Relaxed surfaces of Ca3Al2Si3O12 (Ia-3d)

Miller indices refer to the conventional cell with roughly a = 11.8 Å. A slab's termination, or an adsorbate's site, needn't be the most stable one. Unless it was free, the lattice is the bulk crystal's, which may come from another functional.

A (110) slab (16 Al, 24 Ca, 96 O and 24 Si atoms), relaxed in r2SCAN:
160
Lattice="10.2582 0 0 -3.4194 9.6715 0 0 0 31.7716" pbc="T T F"
O 6.061 8.537 7.354
O 7.231 5.527 7.667
O 9.586 1.537 7.844
Al 6.033 6.818 7.775
O 7.284 0.17 7.897
Si 8.912 0.133 8.194
O 4.487 6.119 8.242
O 1.276 9.241 8.171
O 3.239 2.233 8.327
Ca -1.046 4.65 8.397
Ca 1.39 1.067 8.529
Ca 2.814 4.735 8.475
O -1.423 8.145 8.701
Si 5.966 0.345 8.776
O 0.646 6.343 9.041
Al 0.284 8.113 8.994
O 5.75 1.981 9.072
O 1.015 3.531 9.12
O 6.374 7.177 9.542
Si 4.169 2.251 9.613
Ca 6.068 4.864 9.657
Si -2.339 7.391 9.864
O 5.65 9.654 9.88
O 4.104 3.792 10.167
O -1.906 5.831 10.189
O 2.886 9.478 10.276
Ca 4.305 7.646 10.371
Si 0.707 3.081 10.631
Ca 7.834 1.744 10.692
O -0.887 3.491 10.736
O 2.573 5.971 10.673
Si 1.024 6.408 10.678
O 3.941 1.117 10.767
O 0.727 8.065 10.79
O 0.891 1.455 10.857
O -2.184 8.451 11.064
O 6.914 3.725 11.615
O 1.779 3.691 11.74
Al 3.483 4.724 11.733
Al 8.544 4.801 11.747
O 5.035 5.812 11.672
Al 1.721 9.623 11.718
Al 6.835 9.618 11.685
O 0.049 5.796 11.823
O 5.719 8.2 12.337
O 6.209 1.384 12.385
O 9.156 1.26 12.564
Ca 2.502 1.687 12.633
O 2.713 8.241 12.59
Si 5.971 2.968 12.741
O 4.38 3.379 12.688
O 7.558 6.146 12.663
Si 5.97 6.622 12.741
Ca -0.803 7.828 12.762
O 4.036 0.026 13.257
O -1.262 3.887 13.346
O -2.368 9.553 13.327
O 2.945 5.632 13.35
Ca 4.256 9.57 13.749
Si 9.38 2.349 13.792
Ca 0.863 4.744 13.834
Si 2.546 7.163 13.808
O 0.692 2.484 14.246
O 6.372 3.354 14.291
O 5.577 6.238 14.298
O 0.978 7.02 14.279
Si 4.248 0.54 14.816
O 3.272 1.858 14.893
Ca 4.256 4.154 14.859
Ca 7.663 5.394 14.851
O -1.622 7.676 14.938
Si -2.584 9.011 14.852
O 8.412 1.756 14.978
O 3.506 7.763 15.005
O 5.825 0.863 15.166
O 6.096 8.684 15.194
O -0.487 5.32 15.802
Al 1.692 2.335 15.873
Al 6.821 2.355 15.875
O 2.157 4.214 15.85
Al -0.018 7.17 15.899
Al 5.111 7.191 15.897
O 0.447 9.05 15.921
O 1.222 0.484 15.97
O 7.805 3.848 16.578
O 4.115 5.699 16.605
O 0.088 2.841 16.833
O 5.216 2.927 16.766
O 6.703 6.591 16.793
Ca 9.373 0.559 16.921
Si -0.875 4.175 16.92
O 1.563 6.694 16.879
Ca 2.546 8.99 16.912
Si 2.539 5.375 16.956
O 7.287 1.403 17.473
O 2.687 2.185 17.493
O -1.018 7.32 17.526
O 4.663 8.19 17.48
Ca -0.847 9.58 17.938
Si 4.256 2.327 17.964
Ca 5.966 4.734 18.022
Si 7.671 7.184 17.979
O 4.655 0.796 18.421
O -0.658 4.717 18.445
O -2.972 8.723 18.425
O 2.326 4.862 18.515
Si 7.679 1.786 19.031
Ca 0.907 2.992 19.01
Si 4.261 7.804 19.03
O 9.267 1.31 19.109
Ca 0.793 6.523 19.139
O 2.67 8.215 19.084
O 4.423 3.405 19.182
O 7.446 6.096 19.208
O 7.429 3.364 19.435
O 4.499 6.22 19.386
O 1.758 0.96 19.949
O 0.07 8.527 20.032
Al 1.773 9.559 20.039
Al 6.834 9.637 20.024
O 6.744 0.977 20.099
Al 3.431 4.787 20.054
Al 8.545 4.783 20.086
O 5.205 8.561 20.156
O -0.474 3.616 20.708
O -0.819 6.29 20.915
O 2.437 3.229 20.981
O 2.231 5.953 21.004
O -2.597 8.327 21.035
O 4.282 1.135 21.099
Si 2.734 1.572 21.094
Ca 6.124 6.579 21.08
Si -1.003 7.917 21.141
Ca 6.015 2.81 21.4
O 4.596 4.642 21.495
O -0.197 0.996 21.582
O 2.395 8.627 21.604
Si -0.629 2.556 21.908
O 7.36 4.819 21.892
Ca 7.777 0.028 22.114
O 8.084 2.341 22.23
Si 2.46 7.086 22.158
O 2.356 1.508 22.731
O 4.04 6.817 22.699
O -0.695 8.367 22.652
Al 1.994 3.277 22.777
Si 4.256 5.181 22.996
O 0.287 3.309 23.071
Ca -0.32 5.903 23.242
Ca 1.105 9.571 23.297
O 1.529 7.069 23.445
Ca -2.755 9.486 23.375
O 6.196 1.283 23.529
O 2.986 4.405 23.6
Si 7.202 4.969 23.577
O 5.574 5.006 23.875
O 7.876 6.373 23.928
Al 7.743 1.982 23.996
O 8.941 0.691 24.104
O 7.77 3.701 24.418

A (110) slab (16 Al, 24 Ca, 96 O and 24 Si atoms), relaxed in r2SCAN with the first 76 atoms held:
160
Lattice="10.2582 0 0 -3.4194 9.6715 0 0 0 31.1304" pbc="T T F"
Al 0 0 11.755
Al 5.129 0 11.755
O 6.733 1.059 11.812
Al -1.71 4.836 11.755
Al 3.419 4.836 11.755
O 5.235 8.613 11.812
O 2.339 3.407 12.453
O -0.629 6.265 12.453
O -0.629 3.517 12.643
O 2.339 6.155 12.643
O 4.142 1.352 12.701
O -2.432 8.319 12.701
Si 2.565 1.813 12.802
Ca 5.984 3.022 12.802
Ca 5.984 6.649 12.802
Si -0.855 7.858 12.802
O 4.5 4.726 13.342
O 7.468 4.946 13.342
O 9.794 0.883 13.399
O 2.173 8.788 13.399
Ca 7.694 0 13.849
Si -0.855 2.418 13.849
Ca 0.855 4.836 13.849
Si 2.565 7.254 13.849
O 7.826 2.275 14.299
O 4.142 7.396 14.299
O 2.173 1.436 14.356
O -0.464 8.236 14.356
Ca 4.274 0.604 14.896
Si 4.274 4.231 14.896
Si 7.694 5.44 14.896
Ca -2.565 9.067 14.896
O 5.235 2.898 14.997
O 6.733 6.774 14.997
O 0.106 2.997 15.054
O 1.604 6.675 15.054
O 2.697 3.913 15.245
O -0.987 5.759 15.245
O 6.375 0.553 15.886
Al 1.71 2.418 15.943
Al 6.839 2.418 15.943
Al 0 7.254 15.943
Al 5.129 7.254 15.943
O 5.593 9.119 15.886
O 7.303 4.283 16
O 4.665 5.388 16
O 0.722 0.923 16.641
O 0.987 8.749 16.641
O 3.314 1.839 16.831
O -1.604 7.833 16.831
O 8.443 1.938 16.888
O 3.525 7.734 16.888
Si 9.403 0.604 16.99
Ca -0.855 4.231 16.99
Ca 2.565 5.44 16.99
Si 2.565 9.067 16.99
O 1.246 3.4 17.53
O 0.464 6.272 17.53
O 5.852 2.561 17.587
O 6.116 7.111 17.587
Ca 2.565 0 18.037
Si 4.274 2.418 18.037
Ca 5.984 4.836 18.037
Si -2.565 7.254 18.037
O 9.178 0.11 18.544
O 3.883 3.953 18.487
O 8.085 5.719 18.487
O 2.79 9.562 18.544
Ca 7.694 1.813 19.084
Si 0.855 3.022 19.084
Si 0.855 6.649 19.084
Ca 4.274 7.858 19.084
O 4.049 1.319 19.242
O -0.722 3.484 19.185
O 2.432 6.188 19.185
O -2.339 8.352 19.242
O 2.223 4.168 7.485
O -0.513 5.503 7.485
O 1.274 0.93 7.618
O 0.436 8.742 7.618
Al 1.611 2.586 7.883
Al 0.098 7.085 7.883
Al 6.848 2.518 7.978
Al 5.12 7.153 7.978
O 7.752 3.97 8.223
O 4.216 5.702 8.223
O -0.059 2.988 8.441
O 1.769 6.683 8.441
Ca 9.586 0.563 8.514
O 5.214 2.862 8.463
Si -0.937 4.373 8.542
Si 2.647 5.299 8.542
O 6.754 6.809 8.463
Ca 2.381 9.109 8.514
O 7.367 1.361 9.183
O 4.601 8.311 9.183
Ca 2.565 0 9.271
O 2.704 2.339 9.324
O -0.995 7.332 9.324
Ca 5.984 4.836 9.63
Si 4.269 2.394 9.734
Si -2.559 7.277 9.734
O 4.657 0.849 10.092
O -0.676 4.763 10.136
O 2.386 4.908 10.136
O -2.947 8.822 10.092
O 9.308 1.331 10.777
Si 7.743 1.784 10.753
Ca 0.787 3.028 10.769
Ca 0.923 6.644 10.769
Si 4.225 7.887 10.753
O 2.66 8.34 10.777
O 4.563 3.529 10.873
O 7.405 6.142 10.873
O 7.488 3.382 11.018
O 4.48 6.289 11.018
O 1.587 1.077 11.703
O 0.123 8.594 11.703
O 1.068 1.434 19.443
O 0.642 8.238 19.443
O 6.925 3.756 20.006
O 5.043 5.916 20.006
O 1.831 3.783 20.141
Al 3.44 4.827 20.105
Al 8.528 4.845 20.105
O -0.121 5.888 20.141
Al 10.24 0.015 20.159
Al 1.728 9.656 20.159
O 6.131 1.449 20.938
O 5.837 8.223 20.938
O 4.383 3.525 21.041
O 7.585 6.147 21.041
O 9.122 1.298 21.053
O 2.846 8.373 21.053
Si 5.956 3.067 21.156
Si 6.012 6.605 21.156
Ca 2.458 1.858 21.353
Ca -0.748 7.814 21.353
O 4.005 0.128 21.709
O -1.259 4.038 21.718
O 2.969 5.633 21.718
O -2.296 9.544 21.709
Ca 0.855 4.836 21.971
Si -0.86 2.469 22.196
Si 2.57 7.202 22.196
O 0.7 2.657 22.558
O 1.01 7.015 22.558
O 6.327 3.536 22.665
O 5.641 6.136 22.665
Ca 7.694 0 22.865
Si 4.578 0.861 23.04
Si -2.868 8.811 23.04
Ca 4.287 4.432 23.221
Ca 7.681 5.239 23.221
O 3.714 2.133 23.371
O 8.403 2.215 23.448
O -2.004 7.538 23.371
O 3.565 7.457 23.448
O 5.718 0.269 23.884
O 6.25 9.402 23.884

A (100) slab (16 Al, 24 Ca, 96 O and 24 Si atoms), relaxed in r2SCAN with the first 68 atoms held:
160
Lattice="11.8452 0 0 0 11.8452 0 0 0 26.8652" pbc="T T F"
O 10.055 0.453 11.418
O 1.791 5.469 11.418
O 7.713 6.376 11.418
O 4.132 11.392 11.418
O 0.534 1.791 11.499
O 11.311 4.132 11.499
O 5.388 7.713 11.499
O 6.457 10.055 11.499
Al 0 0 11.952
Al 5.923 0 11.952
Ca 2.961 1.481 11.952
Si 8.884 1.481 11.952
Si 2.961 4.442 11.952
Ca 8.884 4.442 11.952
Al 0 5.923 11.952
Al 5.923 5.923 11.952
Ca 2.961 7.403 11.952
Si 8.884 7.403 11.952
Si 2.961 10.365 11.952
Ca 8.884 10.365 11.952
O 5.388 1.791 12.405
O 6.457 4.132 12.405
O 0.534 7.713 12.405
O 11.311 10.055 12.405
O 7.713 0.453 12.486
O 4.132 5.469 12.486
O 10.055 6.376 12.486
O 1.791 11.392 12.486
O 9.418 2.508 13.123
O 2.427 3.415 13.123
O 8.35 8.431 13.123
O 3.495 9.337 13.123
Ca 0 2.961 13.433
Si 5.923 2.961 13.433
Si 0 8.884 13.433
Ca 5.923 8.884 13.433
O 11.392 0.534 13.743
O 0.453 5.388 13.743
O 6.376 6.457 13.743
O 5.469 11.311 13.743
O 3.415 1.171 14.379
O 8.431 4.752 14.379
O 2.508 7.093 14.379
O 9.337 10.674 14.379
O 7.093 2.427 14.46
O 4.752 3.495 14.46
O 10.674 8.35 14.46
O 1.171 9.418 14.46
Ca 1.481 0 14.913
Si 4.442 0 14.913
Ca 7.403 0 14.913
Si 10.365 0 14.913
Al 2.961 2.961 14.913
Al 8.884 2.961 14.913
Si 1.481 5.923 14.913
Ca 4.442 5.923 14.913
Si 7.403 5.923 14.913
Ca 10.365 5.923 14.913
Al 2.961 8.884 14.913
Al 8.884 8.884 14.913
O 9.337 1.171 15.447
O 1.171 2.427 15.367
O 10.674 3.495 15.367
O 2.508 4.752 15.447
O 8.431 7.093 15.447
O 4.752 8.35 15.367
O 7.093 9.418 15.367
O 3.415 10.674 15.447
Ca 0 2.961 7.525
Si 0 8.884 7.465
O 5.305 6.371 7.722
O 6.54 11.397 7.722
O 0.544 0.716 7.841
O 11.301 5.207 7.841
O 1.215 8.368 8.443
O 10.63 9.4 8.443
O 8.548 1.205 8.547
O 3.298 4.717 8.547
O 9.338 7.097 8.479
O 2.507 10.67 8.479
O 4.478 2.239 8.574
O 7.367 3.683 8.574
Ca 7.25 5.981 8.74
Ca 4.595 11.787 8.74
Ca 10.428 0.036 8.947
Ca 1.417 5.887 8.947
Si 4.375 5.925 8.924
Si 7.471 11.843 8.924
Si 1.511 0.041 8.969
Si 10.334 5.882 8.969
Al 8.814 2.907 9.201
Al 3.031 3.016 9.201
Al 8.859 8.769 9.17
Al 2.987 8.999 9.17
O 10.67 2.482 9.397
O 1.175 3.44 9.397
O 3.321 7.156 9.401
O 8.525 10.611 9.401
O 7.133 8.336 9.47
O 4.712 9.431 9.47
O 2.506 1.199 9.569
O 9.339 4.724 9.569
O 6.446 0.499 10.142
O 5.399 5.424 10.142
O 11.392 6.459 10.136
O 0.453 11.309 10.136
Ca 5.923 2.961 10.224
Si 5.923 8.884 10.418
Si 0 2.961 10.469
Ca 0 8.884 10.466
O 9.493 8.437 10.833
O 2.352 9.33 10.833
O 8.317 2.517 10.86
O 3.529 3.405 10.86
O 5.473 0.566 16.014
O 6.372 5.357 16.014
O 0.492 6.503 16.027
O 11.353 11.264 16.027
Ca 5.923 2.961 16.332
Si 5.923 8.884 16.382
Si 0 2.961 16.46
Ca 0 8.884 16.664
O 2.489 8.374 16.767
O 9.356 9.393 16.767
O 3.716 2.462 17.002
O 8.129 3.461 17.002
O 11.359 1.712 17.386
O 0.486 4.21 17.386
O 4.177 6.259 17.395
O 6.372 7.707 17.448
O 5.473 10.061 17.448
O 7.668 11.509 17.395
Al 5.88 0.033 17.647
Al 5.966 5.89 17.647
Al 0.281 5.956 17.721
Al 11.564 11.812 17.721
Si 3.071 7.354 17.935
Si 8.774 10.414 17.935
O 10.9 7.086 18.011
Ca 8.827 7.506 17.993
Ca 3.018 10.262 17.993
O 0.946 10.682 18.011
Ca 9.075 1.658 18.069
Ca 2.77 4.264 18.069
O 6.405 1.668 18.235
O 5.44 4.254 18.235
O 4.252 0.211 18.479
Si 3.551 1.69 18.51
Si 8.294 4.232 18.51
O 7.593 5.712 18.479
O 1.855 6.369 18.452
O 9.99 11.399 18.452
O 2.06 1.982 18.894
O 9.786 3.94 18.894
Si 5.923 2.961 19.12
O 3.764 8.294 19.059
O 8.081 9.474 19.059
Ca 5.923 8.884 19.355
O 4.485 2.497 19.712
O 7.36 3.425 19.712
